Relaxed crystal structures

MgGa2Te4 (I-4), relaxed in r2SCAN:
{"group": "I-4", "cell": {"a": 6.224, "c": 11.809}, "sites": [["Mg", "2a", 0, 0, 0], ["Ga", "2b", 0, 0, 0.5], ["Ga", "2c", 0, 0.5, 0.25], ["Te", "8g", 0.2302, 0.2456, 0.6357]]}

NaLaTe2 (R-3m), relaxed in r2SCAN:
{"group": "R-3m", "cell": {"a": 4.645, "c": 22.448}, "sites": [["La", "3a", 0, 0, 0], ["Na", "3b", 0, 0, 0.5], ["Te", "6c", 0, 0, 0.2524]]}

NaLaTe2 (P21/m), relaxed in r2SCAN:
{"group": "P2_1/m", "cell": {"a": 6.564, "b": 4.923, "c": 8.297, "beta": 105.09}, "sites": [["La", "2e", 0.1785, 0.25, 0.3017], ["Na", "2e", 0.3017, 0.25, 0.8418], ["Te", "2e", 0.7267, 0.25, 0.419], ["Te", "2e", 0.7765, 0.25, 0.9362]]}
